Relaxed structures: P21/c TaON(111) on I-42m Ag2ZnSnS4(110)

1 cell of TaON(111) on 1 of Ag2ZnSnS4(110), with [01-1] along [1-11]; the film is strained by +1.9% and −1.0% in the plane and −0.1% along its normal. The learned potential PET-MAD placed the film on the substrate, for up to three pairs of terminations. DFT then relaxed up to 6 Å on each side of the interface, with the rest of the substrate held and the rest of the film rigid, and the same atoms of each slab alone.

The interface (12 Ag, 28 N, 28 O, 24 S, 6 Sn, 28 Ta and 6 Zn atoms), relaxed in r2SCAN+rVV10:
132
Lattice="7.1953 0 0 -3.0662 6.5093 0 0 0 56" pbc="T T F"
S -2.106 5.607 6.615
Ag 0.046 5.733 7.474
S -0.128 2.399 8.465
Sn -2.944 6.487 8.604
S 1.974 5.526 8.796
Zn 1.781 3.29 9.234
Ag -1.337 3.268 10.492
S 3.323 2.481 10.684
S -1.947 5.736 10.72
Ag 0.463 6.434 10.662
Zn 0 0 12.611
S -0.175 2.336 12.611
Sn 2.065 3.255 12.611
S 1.942 5.672 12.611
Ag 3.598 0 14.538
Ag -1.533 3.255 14.538
S -1.885 5.76 14.489
S 3.246 2.505 14.586
Sn 0 0 16.465
S -0.123 2.417 16.465
Zn 2.065 3.255 16.465
S 1.89 5.59 16.465
S 3.246 2.505 18.343
Ag 3.598 0 18.392
Ag -1.533 3.255 18.392
S -1.885 5.76 18.44
Zn 0 0 20.319
S -0.175 2.336 20.319
Sn 2.065 3.255 20.319
S 1.942 5.672 20.319
Ag 3.598 0 22.246
Ag -1.533 3.255 22.246
S -1.885 5.76 22.198
S 3.246 2.505 22.295
Sn 0 0 24.173
S -0.123 2.417 24.173
Zn 2.064 3.255 24.173
S 1.89 5.59 24.173
Ag 5.383 3.212 25.883
S 3.068 2.421 26.093
S -1.77 5.724 26.086
Ag 0.862 6.506 26.415
Zn 3.9 6.448 27.596
S -0.229 2.237 27.702
Sn 1.988 3.111 28.249
S 2.05 5.532 28.497
Ag 5.313 2.578 29.295
S 3.059 1.5 29.6
O -0.557 5.613 30.812
N 1.208 3.376 30.974
O 0.057 0.491 31.229
N 5.042 3.141 31.372
Ta -0.276 2.292 31.775
Ta -2.1 5.155 31.835
Ta 2.972 2.635 31.925
Ta 1.004 5.217 32.04
N 3.028 4.647 32.303
O 3.87 0.745 32.426
N -0.466 4.247 32.91
O 1.429 1.989 33.056
O 6.199 1.606 33.54
N -2.27 5.8 33.741
O 3.749 2.832 33.926
N 1.429 5.45 34.113
Ta 3.309 4.747 34.448
Ta 4.574 0.976 34.491
Ta 0.671 1.196 34.797
Ta -0.585 4.96 34.783
N 2.585 0.495 35.12
O 0.26 3.12 35.295
N 6.252 0.125 35.539
O 5.018 4.367 35.782
O 2.635 3.922 36.208
N 4.466 1.67 36.447
O 0.226 5.194 36.711
N 0.95 1.304 36.865
Ta 2.872 0.604 37.206
Ta 1.041 3.342 37.258
Ta 6.139 0.83 37.465
Ta 4.307 3.568 37.517
N -0.966 2.87 37.858
O 3.884 5.486 38.012
N 2.715 2.501 38.277
O 4.542 0.25 38.515
O -0.919 6.294 38.945
N 0.911 4.043 39.184
O -0.263 1.058 39.448
N 4.59 3.676 39.602
Ta -0.682 2.977 39.944
Ta -2.514 5.715 39.995
Ta 2.584 3.203 40.202
Ta 0.752 5.941 40.254
N 2.675 5.243 40.595
O 3.396 1.349 40.75
N -0.839 4.874 41.014
O 0.988 2.622 41.253
O 5.787 2.158 41.683
N -2.643 6.416 41.922
O 3.378 3.43 42.186
N 1.036 6.049 42.34
Ta 4.193 1.578 42.733
Ta 2.958 5.349 42.681
Ta -0.97 5.575 42.94
Ta 0.264 1.805 42.992
N 2.186 1.106 43.333
O -0.159 3.722 43.487
N 5.868 0.737 43.752
O 4.628 4.995 43.99
O 2.246 4.54 44.412
N 4.077 2.278 44.669
O -0.181 5.795 44.894
N 0.546 1.919 45.073
Ta 2.452 1.208 45.416
Ta 0.654 3.959 45.416
Ta 5.749 1.445 45.72
Ta 3.951 4.131 45.735
N -1.342 3.468 46.089
O 3.53 6.067 46.246
N 2.32 3.13 46.468
O 4.125 0.809 46.682
O 1.717 0.45 47.122
N 0.545 4.696 47.309
O -0.761 1.619 47.757
N 4.211 4.213 47.852
Ta -0.931 3.739 48.171
Ta 4.172 6.204 48.182
Ta 3.365 0.145 48.437
Ta 2.154 3.788 48.39
N 2.283 5.784 48.916
O 3.06 1.917 49.009
N -1.238 5.585 49.141
O 0.579 3.215 49.349

The strained slab of P21/c TaON(111) alone (28 N, 28 O and 28 Ta atoms), relaxed in r2SCAN+rVV10:
84
Lattice="7.1953 0 0 -3.0662 6.5093 0 0 0 32" pbc="T T F"
O -0.506 5.679 6.724
N 1.331 3.319 6.944
O 0.08 0.491 7.116
N 4.988 3.125 7.192
Ta -0.233 2.261 7.668
Ta -2.072 5.123 7.705
Ta 3.08 2.713 7.923
Ta 1.004 5.188 7.935
O 3.872 0.777 8.34
N 3.06 4.705 8.26
N -0.472 4.22 8.777
O 1.407 1.983 8.996
O 6.193 1.59 9.418
N -2.234 5.788 9.632
O 3.745 2.845 9.862
N 1.41 5.443 10.011
Ta 4.57 0.966 10.388
Ta 3.318 4.793 10.372
Ta 0.682 1.197 10.686
Ta -0.582 4.954 10.677
N 2.588 0.492 11.029
O 0.24 3.117 11.2
N 6.247 0.125 11.432
O 5.016 4.384 11.692
O 2.633 3.924 12.11
N 4.463 1.672 12.348
O 0.223 5.196 12.612
N 0.948 1.306 12.766
Ta 2.87 0.606 13.108
Ta 1.039 3.344 13.159
Ta 6.136 0.832 13.366
Ta 4.305 3.57 13.418
N -0.968 2.872 13.759
O 3.882 5.488 13.914
N 2.713 2.503 14.178
O 4.54 0.252 14.417
O -0.922 6.296 14.847
N 0.909 4.045 15.086
O -0.265 1.06 15.35
N 4.588 3.678 15.504
Ta -0.684 2.979 15.845
Ta -2.516 5.717 15.897
Ta 2.582 3.204 16.104
Ta 0.75 5.943 16.156
N 2.673 5.245 16.497
O 3.394 1.351 16.652
N -0.841 4.876 16.916
O 0.986 2.624 17.154
O 5.785 2.16 17.585
N -2.646 6.418 17.823
O 3.376 3.432 18.087
N 1.034 6.051 18.241
Ta 4.191 1.58 18.634
Ta 2.956 5.351 18.583
Ta -0.973 5.577 18.841
Ta 0.262 1.807 18.893
N 2.184 1.108 19.234
O -0.161 3.724 19.389
N 5.866 0.739 19.654
O 4.626 4.997 19.892
O 2.244 4.542 20.314
N 4.074 2.28 20.571
O -0.184 5.797 20.796
N 0.544 1.921 20.975
Ta 2.45 1.21 21.317
Ta 0.652 3.961 21.318
Ta 5.747 1.447 21.622
Ta 3.949 4.133 21.637
N -1.344 3.47 21.99
O 3.528 6.069 22.148
N 2.318 3.132 22.37
O 4.123 0.811 22.584
O 1.715 0.452 23.023
N 0.542 4.698 23.211
O -0.763 1.621 23.659
N 4.209 4.215 23.754
Ta -0.934 3.741 24.073
Ta 4.17 6.206 24.084
Ta 3.362 0.147 24.338
Ta 2.152 3.789 24.292
N 2.28 5.786 24.817
O 3.058 1.919 24.91
N -1.241 5.587 25.042
O 0.577 3.217 25.25
